Relaxed structures from a DFT study of Te on Se's site in free-standing monolayer 1T-HfSe2

They can include metastable forms and reference structures, such as a clean host or a free molecule. Learned potentials proposed many of the starting structures, and made any amorphous part.

A slab (Hf36Se71Te, charge +2), relaxed in r2SCAN+rVV10:
108
Lattice="22.5286 0 0 -11.2643 19.5103 0 0 0 19" pbc="T T F"
Se 1.858 1.094 7.832
Se 5.624 1.087 7.788
Se 9.383 1.089 7.774
Se 13.142 1.089 7.773
Se 16.902 1.087 7.787
Se 20.667 1.094 7.832
Se -0.001 4.315 7.833
Se 3.763 4.341 7.801
Se 7.509 4.338 7.788
Se 11.262 4.338 7.782
Se 15.015 4.337 7.785
Se 18.762 4.34 7.799
Se -1.877 7.579 7.786
Se 1.875 7.579 7.788
Se 5.634 7.585 7.787
Se 9.384 7.585 7.786
Se 13.138 7.585 7.784
Se 16.891 7.585 7.783
Se -3.759 10.834 7.769
Se -0.001 10.833 7.766
Se 3.757 10.834 7.773
Se 7.51 10.835 7.78
Se 11.261 10.836 7.783
Se 15.013 10.835 7.776
Se -5.639 14.09 7.769
Se -1.88 14.089 7.759
Se 1.878 14.089 7.76
Se 5.636 14.089 7.772
Se 9.386 14.087 7.783
Se 13.138 14.087 7.781
Se -7.517 17.348 7.785
Se -3.76 17.345 7.766
Se -0.001 17.345 7.76
Se 3.757 17.345 7.766
Se 7.514 17.347 7.786
Se 11.262 17.332 7.798
Hf 9.389 3.251 9.341
Hf 13.136 3.251 9.341
Hf 11.262 6.504 9.346
Hf 15.012 6.507 9.348
Hf -1.879 9.76 9.329
Hf 1.875 9.76 9.33
Hf 5.633 9.759 9.34
Hf 9.386 9.753 9.345
Hf 13.139 9.754 9.342
Hf 16.893 9.757 9.335
Hf -3.756 13.006 9.321
Hf -0.002 13.008 9.318
Hf 3.751 13.007 9.324
Hf 7.507 13.004 9.339
Hf 11.262 13 9.345
Hf 15.019 13.003 9.334
Hf -9.381 16.245 9.349
Hf -5.629 16.254 9.329
Hf -1.877 16.256 9.318
Hf 1.875 16.257 9.318
Hf 5.626 16.255 9.329
Hf -3.751 19.506 9.331
Hf -0.001 19.507 9.325
Hf 3.749 19.507 9.33
Hf 5.646 3.249 9.356
Hf 1.913 3.274 9.362
Hf 16.88 3.253 9.354
Hf 20.614 3.271 9.363
Hf -3.763 6.516 9.351
Hf -0.002 6.514 9.36
Hf 3.762 6.518 9.355
Hf 7.513 6.505 9.354
Hf 9.38 16.246 9.352
Hf -7.502 19.503 9.359
Hf 7.497 19.503 9.357
Hf 11.263 19.472 9.362
Se 3.777 2.16 10.921
Se 7.517 2.158 10.904
Se 11.263 2.159 10.896
Se 15.008 2.159 10.902
Se 18.747 2.161 10.92
Se -1.889 5.444 10.919
Se 1.883 5.443 10.921
Se 5.636 5.422 10.91
Se 9.388 5.415 10.906
Se 13.138 5.416 10.904
Se 16.888 5.423 10.907
Se -3.756 8.683 10.9
Se -0.003 8.687 10.901
Se 3.75 8.683 10.903
Se 7.507 8.675 10.905
Se 11.263 8.671 10.904
Se 15.019 8.675 10.901
Se -5.628 11.925 10.89
Se -1.878 11.928 10.883
Se 1.872 11.929 10.884
Se 5.624 11.926 10.894
Se 9.382 11.922 10.902
Se 13.144 11.921 10.9
Se -7.5 15.168 10.898
Se -3.751 15.172 10.883
Se -0.002 15.174 10.878
Se 3.747 15.174 10.884
Se 7.497 15.169 10.901
Se 11.263 15.166 10.906
Se -9.371 18.404 10.918
Se -5.621 18.416 10.9
Se -1.875 18.419 10.885
Se 1.872 18.42 10.885
Se 5.617 18.418 10.901
Se 9.367 18.405 10.919
Te -0.003 2.165 11.241

A slab (Hf36Se71Te, charge +2), relaxed in r2SCAN+rVV10:
108
Lattice="22.5286 0 0 -11.2643 19.5103 0 0 0 19" pbc="T T F"
Se 1.862 1.086 7.839
Se 5.625 1.078 7.79
Se 9.384 1.08 7.769
Se 13.144 1.08 7.765
Se 16.906 1.08 7.784
Se 20.672 1.088 7.835
Se 0.002 4.307 7.835
Se 3.764 4.331 7.799
Se 7.509 4.328 7.777
Se 11.264 4.33 7.768
Se 15.021 4.33 7.776
Se 18.767 4.333 7.797
Se -1.874 7.573 7.784
Se 1.876 7.571 7.782
Se 5.633 7.579 7.774
Se 9.387 7.579 7.767
Se 13.144 7.58 7.769
Se 16.897 7.581 7.777
Se -3.755 10.83 7.767
Se 0 10.828 7.762
Se 3.757 10.829 7.761
Se 7.512 10.832 7.764
Se 11.266 10.835 7.768
Se 15.02 10.833 7.77
Se -5.635 14.087 7.77
Se -1.879 14.085 7.758
Se 1.879 14.085 7.754
Se 5.637 14.087 7.762
Se 9.39 14.086 7.775
Se 13.143 14.087 7.779
Se -7.514 17.343 7.791
Se -3.759 17.34 7.768
Se 0 17.339 7.757
Se 3.759 17.339 7.762
Se 7.517 17.343 7.783
Se 11.267 17.329 7.802
Hf 9.391 3.246 9.331
Hf 13.139 3.245 9.329
Hf 16.883 3.245 9.349
Hf 3.763 6.51 9.348
Hf 7.515 6.5 9.334
Hf 11.265 6.498 9.327
Hf 15.015 6.5 9.336
Hf 18.768 6.51 9.349
Hf 9.388 9.748 9.325
Hf 13.141 9.748 9.329
Hf -1.876 9.755 9.326
Hf 1.879 9.754 9.323
Hf 5.635 9.753 9.324
Hf 16.896 9.752 9.33
Hf -3.752 13.002 9.321
Hf 0.002 13.002 9.314
Hf 3.754 13.002 9.315
Hf 7.509 12.999 9.325
Hf 11.265 12.994 9.337
Hf 15.022 12.997 9.333
Hf -5.626 16.249 9.332
Hf 5.629 16.249 9.324
Hf 9.382 16.241 9.349
Hf -1.874 16.251 9.318
Hf 1.877 16.251 9.314
Hf -3.748 19.502 9.332
Hf 0.001 19.502 9.32
Hf 3.751 19.501 9.325
Hf 5.647 3.245 9.352
Hf 1.913 3.265 9.366
Hf 20.617 3.266 9.363
Hf 0.001 6.509 9.358
Hf 13.15 16.238 9.354
Hf -7.498 19.497 9.368
Hf 7.5 19.498 9.359
Hf 11.266 19.465 9.369
Se 3.783 2.159 10.924
Se 7.523 2.157 10.9
Se 11.266 2.157 10.887
Se 15.008 2.155 10.896
Se 18.748 2.157 10.919
Se -1.886 5.439 10.918
Se 1.888 5.441 10.919
Se 5.643 5.421 10.901
Se 9.392 5.414 10.89
Se 13.138 5.413 10.889
Se 16.888 5.419 10.901
Se -3.754 8.678 10.896
Se 0.002 8.683 10.897
Se 3.757 8.68 10.893
Se 7.511 8.67 10.887
Se 11.264 8.665 10.886
Se 15.018 8.669 10.89
Se -5.626 11.919 10.888
Se -1.873 11.922 10.881
Se 1.878 11.922 10.877
Se 5.629 11.919 10.881
Se 9.383 11.913 10.888
Se 13.144 11.913 10.891
Se -7.498 15.16 10.901
Se -3.746 15.166 10.884
Se 0.003 15.168 10.875
Se 3.75 15.166 10.878
Se 7.498 15.161 10.894
Se 11.263 15.157 10.903
Se -9.369 18.398 10.926
Se -5.615 18.411 10.906
Se -1.87 18.416 10.884
Se 1.875 18.415 10.88
Se 5.618 18.411 10.897
Se 9.368 18.398 10.921
Te 0.001 2.161 11.246

A slab (Hf36Se71Te, charge +2, net moment 2 μB), relaxed in r2SCAN+rVV10:
108
Lattice="22.5286 0 0 -11.2643 19.5103 0 0 0 19" pbc="T T F"
Se 1.861 1.093 7.823
Se 5.629 1.085 7.785
Se 9.385 1.085 7.774
Se 13.141 1.085 7.774
Se 16.898 1.085 7.784
Se 20.665 1.093 7.823
Se -0.002 4.318 7.825
Se 3.766 4.343 7.794
Se 7.511 4.337 7.781
Se 11.263 4.336 7.775
Se 15.015 4.337 7.781
Se 18.76 4.343 7.794
Se -1.878 7.584 7.787
Se 1.876 7.584 7.787
Se 5.633 7.588 7.782
Se 9.385 7.586 7.776
Se 13.141 7.586 7.776
Se 16.893 7.588 7.781
Se -3.756 10.837 7.775
Se -0.001 10.837 7.774
Se 3.754 10.837 7.775
Se 7.509 10.837 7.774
Se 11.263 10.838 7.775
Se 15.017 10.837 7.774
Se -5.634 14.09 7.773
Se -1.878 14.09 7.77
Se 1.876 14.09 7.77
Se 5.632 14.089 7.772
Se 9.386 14.087 7.777
Se 13.141 14.087 7.778
Se -7.512 17.344 7.783
Se -3.756 17.343 7.772
Se -0.001 17.342 7.769
Se 3.754 17.342 7.771
Se 7.51 17.344 7.782
Se 11.263 17.329 7.79
Hf 1.912 3.273 9.349
Hf 5.647 3.25 9.35
Hf 9.389 3.251 9.336
Hf 13.135 3.25 9.336
Hf 16.877 3.252 9.349
Hf 7.515 6.506 9.344
Hf 11.263 6.505 9.336
Hf 15.012 6.507 9.344
Hf -5.635 9.759 9.336
Hf -1.878 9.761 9.336
Hf 1.876 9.761 9.335
Hf 5.633 9.759 9.337
Hf 9.387 9.754 9.335
Hf 13.139 9.754 9.335
Hf -7.508 13.003 9.334
Hf -3.754 13.007 9.33
Hf -0.001 13.008 9.33
Hf 3.751 13.007 9.329
Hf 7.506 13.003 9.333
Hf 11.263 13 9.34
Hf -9.38 16.244 9.344
Hf 9.378 16.244 9.345
Hf -5.627 16.256 9.333
Hf -1.876 16.256 9.329
Hf 1.874 16.257 9.329
Hf 5.625 16.255 9.331
Hf -3.75 19.506 9.334
Hf -0.001 19.507 9.329
Hf 3.749 19.506 9.332
Hf 7.497 19.504 9.35
Hf 11.263 19.468 9.349
Hf 20.611 3.272 9.351
Hf -3.764 6.518 9.35
Hf 0 6.515 9.354
Hf 3.763 6.518 9.351
Hf -7.5 19.504 9.351
Se 3.776 2.162 10.913
Se 7.517 2.162 10.901
Se 11.263 2.163 10.894
Se 15.009 2.162 10.9
Se 18.75 2.162 10.912
Se -1.886 5.44 10.914
Se 1.883 5.44 10.914
Se 5.638 5.422 10.904
Se 9.389 5.418 10.897
Se 13.136 5.418 10.897
Se 16.888 5.422 10.903
Se -3.756 8.68 10.902
Se -0.001 8.682 10.903
Se 3.754 8.681 10.902
Se 7.51 8.675 10.897
Se 11.263 8.671 10.895
Se 15.016 8.675 10.897
Se -5.631 11.925 10.894
Se -1.878 11.927 10.893
Se 1.876 11.927 10.892
Se 5.629 11.925 10.893
Se 9.383 11.921 10.894
Se 13.143 11.921 10.895
Se -7.503 15.17 10.898
Se -3.752 15.173 10.891
Se -0.001 15.175 10.89
Se 3.751 15.174 10.89
Se 7.5 15.169 10.898
Se 11.263 15.167 10.899
Se -9.373 18.408 10.911
Se -5.623 18.42 10.9
Se -1.876 18.423 10.891
Se 1.874 18.423 10.891
Se 5.621 18.419 10.899
Se 9.37 18.408 10.91
Te -0.001 2.166 11.231

A slab (Hf36Se71Te, charge +1, net moment 1 μB), relaxed in r2SCAN+rVV10:
108
Lattice="22.5286 0 0 -11.2643 19.5103 0 0 0 19" pbc="T T F"
Se 1.856 1.091 7.846
Se 5.619 1.081 7.786
Se 9.381 1.083 7.759
Se 13.144 1.084 7.756
Se 16.908 1.083 7.78
Se 20.674 1.092 7.843
Se 0 4.311 7.836
Se 3.757 4.335 7.795
Se 7.506 4.334 7.767
Se 11.263 4.336 7.757
Se 15.02 4.335 7.765
Se 18.771 4.336 7.794
Se -1.875 7.58 7.777
Se 1.873 7.579 7.775
Se 5.63 7.586 7.765
Se 9.385 7.588 7.761
Se 13.141 7.589 7.762
Se 16.896 7.589 7.768
Se -3.757 10.838 7.764
Se -0.002 10.836 7.757
Se 3.755 10.837 7.758
Se 7.511 10.84 7.764
Se 11.264 10.843 7.769
Se 15.017 10.842 7.769
Se -5.638 14.093 7.773
Se -1.882 14.09 7.757
Se 1.877 14.09 7.752
Se 5.637 14.093 7.764
Se 9.389 14.093 7.782
Se 13.141 14.093 7.785
Se -7.517 17.348 7.795
Se -3.763 17.342 7.767
Se -0.002 17.341 7.752
Se 3.76 17.343 7.76
Se 7.518 17.348 7.788
Se 11.265 17.336 7.813
Hf 5.644 3.249 9.343
Hf 9.389 3.252 9.316
Hf 13.137 3.251 9.316
Hf 16.882 3.253 9.339
Hf -3.762 6.515 9.338
Hf 3.762 6.517 9.338
Hf 7.513 6.505 9.323
Hf 11.263 6.504 9.317
Hf 15.014 6.506 9.323
Hf -5.635 9.757 9.324
Hf -1.879 9.759 9.32
Hf 1.876 9.76 9.316
Hf 5.634 9.759 9.318
Hf 9.387 9.754 9.322
Hf 13.14 9.755 9.325
Hf -7.51 13.004 9.335
Hf -3.755 13.007 9.321
Hf -0.001 13.008 9.31
Hf 3.753 13.007 9.312
Hf 7.509 13.005 9.328
Hf 11.263 13.001 9.339
Hf -5.63 16.255 9.335
Hf -1.877 16.257 9.314
Hf 1.876 16.257 9.309
Hf 5.629 16.255 9.325
Hf -3.751 19.507 9.325
Hf -0.001 19.508 9.31
Hf 3.751 19.508 9.318
Hf 1.91 3.273 9.37
Hf 20.617 3.27 9.372
Hf 0 6.514 9.352
Hf -9.383 16.247 9.36
Hf 9.382 16.249 9.357
Hf -7.502 19.503 9.368
Hf 7.5 19.504 9.361
Hf 11.264 19.476 9.385
Se 3.787 2.166 10.92
Se 7.523 2.164 10.887
Se 11.264 2.163 10.872
Se 15.004 2.162 10.883
Se 18.738 2.164 10.916
Se 5.641 5.427 10.889
Se 9.389 5.418 10.876
Se 13.136 5.417 10.876
Se 16.884 5.425 10.889
Se -1.891 5.454 10.912
Se 1.889 5.453 10.912
Se -3.757 8.683 10.887
Se 0 8.689 10.889
Se 3.755 8.685 10.883
Se 7.508 8.673 10.879
Se 11.262 8.667 10.879
Se 15.017 8.671 10.882
Se -5.627 11.921 10.885
Se -1.874 11.927 10.876
Se 1.875 11.927 10.871
Se 5.625 11.922 10.878
Se 9.381 11.915 10.888
Se 13.142 11.915 10.891
Se -7.498 15.163 10.903
Se -3.746 15.171 10.882
Se 0.001 15.174 10.87
Se 3.746 15.171 10.874
Se 7.493 15.163 10.896
Se 11.262 15.159 10.909
Se -9.365 18.4 10.93
Se -5.614 18.418 10.902
Se -1.871 18.423 10.875
Se 1.872 18.422 10.871
Se 5.612 18.417 10.894
Se 9.361 18.401 10.926
Te -0.002 2.171 11.248

A slab (Hf36Se71Te), relaxed in r2SCAN+rVV10:
108
Lattice="22.5286 0 0 -11.2643 19.5103 0 0 0 19" pbc="T T F"
Se 1.858 1.095 7.83
Se 5.627 1.083 7.78
Se 9.388 1.084 7.771
Se 13.142 1.084 7.774
Se 16.9 1.084 7.783
Se 20.668 1.096 7.831
Se -0.001 4.316 7.835
Se 3.76 4.339 7.795
Se 7.513 4.335 7.774
Se 11.265 4.336 7.773
Se 15.016 4.335 7.778
Se 18.768 4.34 7.799
Se -1.875 7.584 7.788
Se 1.873 7.585 7.786
Se 5.633 7.59 7.775
Se 9.388 7.587 7.77
Se 13.141 7.586 7.772
Se 16.895 7.589 7.778
Se -3.754 10.838 7.774
Se 0 10.839 7.777
Se 3.754 10.84 7.776
Se 7.509 10.838 7.771
Se 11.264 10.836 7.767
Se 15.019 10.837 7.769
Se -5.631 14.09 7.768
Se -1.876 14.09 7.772
Se 1.877 14.091 7.774
Se 5.63 14.091 7.773
Se 9.384 14.087 7.77
Se 13.143 14.088 7.768
Se -7.511 17.348 7.777
Se -3.754 17.343 7.769
Se 0.001 17.343 7.772
Se 3.755 17.343 7.774
Se 7.509 17.347 7.78
Se 11.263 17.336 7.79
Hf 7.513 -0.001 9.327
Hf 11.264 0 9.329
Hf 15.016 -0.001 9.331
Hf 5.641 3.251 9.34
Hf 9.388 3.252 9.329
Hf 13.138 3.252 9.333
Hf 16.883 3.253 9.344
Hf -3.76 6.513 9.346
Hf 3.763 6.513 9.342
Hf 7.514 6.505 9.33
Hf 11.265 6.504 9.33
Hf 15.015 6.506 9.334
Hf -5.635 9.757 9.33
Hf -1.879 9.759 9.334
Hf 1.879 9.759 9.334
Hf 5.635 9.758 9.331
Hf 9.387 9.754 9.326
Hf 13.141 9.755 9.326
Hf -7.509 13.005 9.324
Hf -3.755 13.008 9.327
Hf 0 13.008 9.332
Hf 3.755 13.008 9.332
Hf 7.51 13.005 9.328
Hf 11.264 13.003 9.323
Hf 13.145 16.249 9.334
Hf -5.631 16.256 9.324
Hf -1.877 16.258 9.327
Hf 1.876 16.258 9.33
Hf 5.629 16.256 9.331
Hf 9.382 16.25 9.336
Hf 1.905 3.271 9.369
Hf 20.619 3.27 9.371
Hf 0.001 6.514 9.359
Hf -7.502 19.506 9.351
Hf 7.502 19.506 9.352
Hf 11.264 19.478 9.365
Se 3.79 2.161 10.908
Se 7.521 2.163 10.89
Se 11.263 2.166 10.888
Se 15.007 2.164 10.894
Se 18.74 2.161 10.91
Se 5.642 5.424 10.892
Se 9.389 5.42 10.887
Se 13.138 5.42 10.889
Se 16.886 5.425 10.897
Se -1.89 5.451 10.914
Se 1.891 5.451 10.911
Se -3.759 8.684 10.895
Se 0 8.686 10.9
Se 3.759 8.682 10.893
Se 7.513 8.673 10.886
Se 11.264 8.672 10.884
Se 15.016 8.674 10.887
Se -5.633 11.925 10.884
Se -1.879 11.928 10.888
Se 1.877 11.927 10.89
Se 5.632 11.924 10.887
Se 9.388 11.921 10.883
Se 13.142 11.921 10.882
Se -7.501 15.166 10.885
Se -3.753 15.175 10.883
Se -0.001 15.177 10.887
Se 3.752 15.174 10.888
Se 7.502 15.166 10.889
Se 11.265 15.163 10.886
Se -9.365 18.397 10.905
Se -5.62 18.418 10.891
Se -1.877 18.425 10.885
Se 1.874 18.425 10.888
Se 5.62 18.419 10.896
Se 9.365 18.397 10.905
Te 0.001 2.164 11.233

A slab (Hf36Se71Te), relaxed in HSE06:
108
Lattice="22.623 0 0 -11.3115 19.5921 0 0 0 19" pbc="T T F"
Se -1.887 14.15 7.749
Se 1.886 14.149 7.747
Se -0.001 17.416 7.748
Se 1.863 1.101 7.849
Se 5.644 1.087 7.783
Se 9.422 1.088 7.756
Se 13.199 1.088 7.754
Se 16.979 1.088 7.778
Se 20.761 1.101 7.847
Se 0.001 4.327 7.846
Se 3.77 4.352 7.802
Se 7.538 4.351 7.766
Se 11.311 4.353 7.753
Se 15.084 4.352 7.762
Se 18.854 4.353 7.798
Se -1.879 7.609 7.778
Se 1.88 7.609 7.779
Se 5.653 7.617 7.764
Se 9.424 7.618 7.753
Se 13.198 7.619 7.753
Se 16.97 7.618 7.763
Se -3.769 10.882 7.755
Se 0 10.88 7.755
Se 3.769 10.881 7.754
Se 7.541 10.885 7.754
Se 11.312 10.887 7.755
Se 15.082 10.886 7.755
Se -5.658 14.153 7.758
Se 5.658 14.152 7.754
Se 9.427 14.153 7.766
Se 13.197 14.154 7.768
Se -7.547 17.425 7.785
Se -3.776 17.417 7.76
Se 3.774 17.417 7.755
Se 7.548 17.425 7.78
Se 11.312 17.416 7.804
Hf 7.544 -0.001 9.321
Hf 11.312 -0.001 9.308
Hf 15.079 -0.001 9.316
Hf 5.666 3.265 9.343
Hf 9.428 3.266 9.314
Hf 13.194 3.266 9.312
Hf 16.956 3.266 9.338
Hf -3.776 6.54 9.338
Hf 3.777 6.54 9.341
Hf 7.545 6.532 9.317
Hf 11.312 6.531 9.309
Hf 15.079 6.533 9.315
Hf -5.658 9.798 9.313
Hf -1.886 9.799 9.316
Hf 1.886 9.799 9.316
Hf 5.658 9.798 9.313
Hf 9.426 9.796 9.31
Hf 13.196 9.796 9.31
Hf -7.541 13.059 9.317
Hf -3.77 13.061 9.309
Hf 0 13.062 9.305
Hf 3.77 13.061 9.307
Hf 7.541 13.059 9.314
Hf 11.311 13.057 9.319
Hf -9.422 16.318 9.345
Hf -5.654 16.324 9.322
Hf -1.885 16.326 9.307
Hf 1.884 16.326 9.305
Hf 5.653 16.324 9.317
Hf 9.421 16.318 9.343
Hf 1.915 3.283 9.389
Hf 20.707 3.283 9.386
Hf 0 6.539 9.358
Hf -7.534 19.587 9.363
Hf 7.534 19.588 9.358
Hf 11.312 19.558 9.39
Se 3.811 2.172 10.922
Se 7.559 2.173 10.884
Se 11.312 2.174 10.869
Se 15.065 2.172 10.88
Se 18.811 2.172 10.917
Se 9.431 5.443 10.871
Se 13.192 5.443 10.869
Se 16.953 5.45 10.886
Se -1.901 5.481 10.917
Se 1.9 5.481 10.919
Se 5.669 5.451 10.889
Se -3.775 8.724 10.881
Se 0 8.729 10.888
Se 3.775 8.725 10.881
Se 7.544 8.711 10.871
Se 11.311 8.707 10.867
Se 15.079 8.71 10.87
Se -5.652 11.973 10.87
Se -1.884 11.979 10.868
Se 1.884 11.979 10.867
Se 5.652 11.974 10.868
Se 9.424 11.968 10.872
Se 13.198 11.967 10.873
Se -7.529 15.225 10.886
Se -3.763 15.235 10.871
Se 0.001 15.238 10.863
Se 3.764 15.235 10.867
Se 7.528 15.225 10.883
Se 11.31 15.222 10.892
Se -9.401 18.472 10.923
Se -5.637 18.493 10.894
Se -1.879 18.499 10.87
Se 1.88 18.499 10.867
Se 5.636 18.493 10.889
Se 9.399 18.472 10.92
Te -0.001 2.178 11.253

A slab (Hf36Se71Te, charge -1, net moment 1 μB), relaxed in r2SCAN+rVV10:
108
Lattice="22.5286 0 0 -11.2643 19.5103 0 0 0 19" pbc="T T F"
Se 11.263 4.335 7.746
Se 9.383 7.588 7.749
Se -0.002 10.837 7.749
Se 7.507 10.843 7.749
Se 15.016 10.841 7.747
Se 1.854 1.093 7.845
Se 5.619 1.081 7.776
Se 9.383 1.082 7.756
Se 13.142 1.082 7.758
Se 16.905 1.082 7.781
Se 20.668 1.093 7.848
Se -0.003 4.311 7.841
Se 3.751 4.333 7.784
Se 7.506 4.334 7.76
Se 15.02 4.333 7.762
Se 18.772 4.333 7.786
Se -1.874 7.579 7.773
Se 1.869 7.58 7.772
Se 5.627 7.587 7.759
Se 13.141 7.587 7.75
Se 16.896 7.587 7.76
Se -3.756 10.839 7.753
Se 3.752 10.84 7.755
Se 11.262 10.843 7.754
Se -5.636 14.094 7.756
Se -1.88 14.091 7.751
Se 1.878 14.092 7.754
Se 5.632 14.095 7.76
Se 9.385 14.095 7.769
Se 13.139 14.094 7.766
Se -3.76 17.344 7.753
Se -0.001 17.343 7.755
Se 3.757 17.344 7.758
Se 11.261 17.343 7.794
Se -7.517 17.351 7.781
Se 7.513 17.351 7.785
Hf 7.51 0.002 9.319
Hf 11.262 0 9.312
Hf 15.015 0 9.322
Hf 5.632 3.253 9.334
Hf 9.383 3.253 9.31
Hf 13.136 3.253 9.313
Hf 16.882 3.254 9.339
Hf -3.759 6.509 9.333
Hf -0.001 6.511 9.349
Hf 3.757 6.51 9.331
Hf 7.51 6.504 9.309
Hf 11.262 6.504 9.306
Hf 15.015 6.506 9.312
Hf -1.881 9.757 9.314
Hf 1.877 9.757 9.314
Hf 5.632 9.756 9.31
Hf 9.385 9.755 9.307
Hf 13.138 9.755 9.307
Hf 16.893 9.755 9.309
Hf -3.758 13.006 9.309
Hf -0.002 13.007 9.308
Hf 3.753 13.007 9.313
Hf 7.509 13.007 9.319
Hf 11.261 13.005 9.318
Hf 15.016 13.005 9.314
Hf -9.383 16.252 9.342
Hf -5.632 16.257 9.319
Hf -1.879 16.259 9.31
Hf 1.876 16.258 9.313
Hf 5.631 16.256 9.325
Hf 9.386 16.254 9.346
Hf 1.899 3.269 9.38
Hf 20.614 3.267 9.382
Hf -7.504 19.508 9.358
Hf 7.499 19.506 9.36
Hf 11.263 19.477 9.387
Se 3.794 2.163 10.912
Se 7.523 2.166 10.884
Se 11.261 2.166 10.867
Se 15.001 2.166 10.888
Se 18.731 2.163 10.916
Se 5.642 5.428 10.881
Se 9.387 5.421 10.865
Se 13.135 5.422 10.867
Se 16.88 5.429 10.883
Se -1.894 5.46 10.911
Se 1.889 5.459 10.91
Se -3.761 8.686 10.882
Se -0.002 8.691 10.883
Se 3.757 8.685 10.882
Se 7.509 8.672 10.866
Se 11.262 8.67 10.87
Se 15.015 8.673 10.866
Se -5.631 11.923 10.867
Se -1.88 11.927 10.867
Se 1.874 11.927 10.869
Se 5.627 11.921 10.869
Se 9.384 11.917 10.872
Se 13.141 11.917 10.87
Se -7.5 15.161 10.889
Se -3.752 15.17 10.869
Se -0.004 15.173 10.873
Se 3.746 15.17 10.873
Se 7.496 15.161 10.893
Se 11.263 15.158 10.891
Se -9.362 18.395 10.918
Se -5.617 18.416 10.889
Se -1.875 18.423 10.871
Se 1.869 18.423 10.873
Se 5.612 18.417 10.895
Se 9.359 18.395 10.921
Te -0.001 2.171 11.254

A slab (Hf36Se71Te, charge -2), relaxed in r2SCAN+rVV10:
108
Lattice="22.5286 0 0 -11.2643 19.5103 0 0 0 19" pbc="T T F"
Se -3.756 17.343 7.75
Se 1.859 1.099 7.833
Se 5.626 1.087 7.773
Se 9.387 1.086 7.764
Se 13.14 1.085 7.763
Se 16.901 1.083 7.773
Se 20.666 1.097 7.834
Se -0.002 4.321 7.846
Se 3.754 4.343 7.784
Se 7.51 4.343 7.777
Se 11.262 4.34 7.758
Se 15.014 4.34 7.769
Se 18.772 4.339 7.776
Se -1.871 7.582 7.786
Se 1.872 7.583 7.795
Se 5.631 7.591 7.788
Se 9.383 7.589 7.779
Se 13.138 7.588 7.771
Se 16.893 7.588 7.771
Se -3.754 10.838 7.767
Se 0.002 10.836 7.764
Se 3.754 10.837 7.781
Se 7.506 10.836 7.767
Se 11.26 10.836 7.772
Se 15.016 10.836 7.754
Se -5.632 14.09 7.761
Se -1.877 14.088 7.764
Se 1.878 14.087 7.769
Se 5.628 14.087 7.77
Se 9.383 14.085 7.769
Se 13.138 14.086 7.764
Se -7.513 17.348 7.769
Se 0 17.343 7.762
Se 3.754 17.342 7.753
Se 7.509 17.348 7.774
Se 11.261 17.341 7.767
Hf 7.509 0 9.32
Hf 11.263 0.001 9.32
Hf 15.016 0.002 9.323
Hf 5.636 3.253 9.34
Hf 9.385 3.252 9.326
Hf 13.14 3.253 9.324
Hf 16.891 3.255 9.333
Hf -3.76 6.51 9.341
Hf 7.51 6.505 9.338
Hf 11.263 6.504 9.333
Hf 15.015 6.506 9.326
Hf -5.634 9.756 9.324
Hf -1.88 9.757 9.329
Hf 1.877 9.756 9.34
Hf 5.631 9.756 9.344
Hf 9.386 9.756 9.337
Hf 13.14 9.756 9.329
Hf -7.51 13.007 9.319
Hf -3.757 13.008 9.321
Hf -0.002 13.007 9.327
Hf 3.752 13.007 9.333
Hf 7.508 13.006 9.329
Hf 11.264 13.005 9.324
Hf -5.634 16.258 9.319
Hf -1.88 16.259 9.318
Hf 1.876 16.259 9.322
Hf 5.629 16.257 9.323
Hf 9.382 16.252 9.332
Hf 13.141 16.253 9.329
Hf -7.507 19.506 9.34
Hf 7.502 19.508 9.347
Hf 1.906 3.269 9.382
Hf 20.621 3.271 9.381
Hf 0 6.512 9.367
Hf 3.758 6.508 9.355
Hf 11.261 19.474 9.369
Se 3.792 2.155 10.91
Se 7.52 2.162 10.9
Se 11.264 2.163 10.88
Se 15.007 2.165 10.896
Se 18.731 2.159 10.909
Se 5.642 5.421 10.903
Se 9.388 5.417 10.891
Se 13.142 5.419 10.886
Se 16.884 5.424 10.89
Se -1.896 5.455 10.919
Se 1.888 5.452 10.925
Se -3.762 8.684 10.902
Se -0.005 8.689 10.905
Se 3.755 8.684 10.918
Se 7.511 8.672 10.898
Se 11.266 8.672 10.902
Se 15.018 8.673 10.884
Se -5.632 11.927 10.878
Se -1.882 11.929 10.883
Se 1.874 11.931 10.891
Se 5.629 11.93 10.892
Se 9.387 11.927 10.888
Se 13.142 11.926 10.882
Se -7.503 15.168 10.892
Se -3.754 15.174 10.877
Se -0.003 15.178 10.891
Se 3.75 15.177 10.883
Se 7.501 15.17 10.898
Se 11.264 15.166 10.885
Se -9.362 18.396 10.902
Se -5.623 18.419 10.885
Se -1.876 18.425 10.877
Se 1.872 18.426 10.878
Se 5.619 18.42 10.889
Se 9.36 18.397 10.904
Te -0.002 2.163 11.25
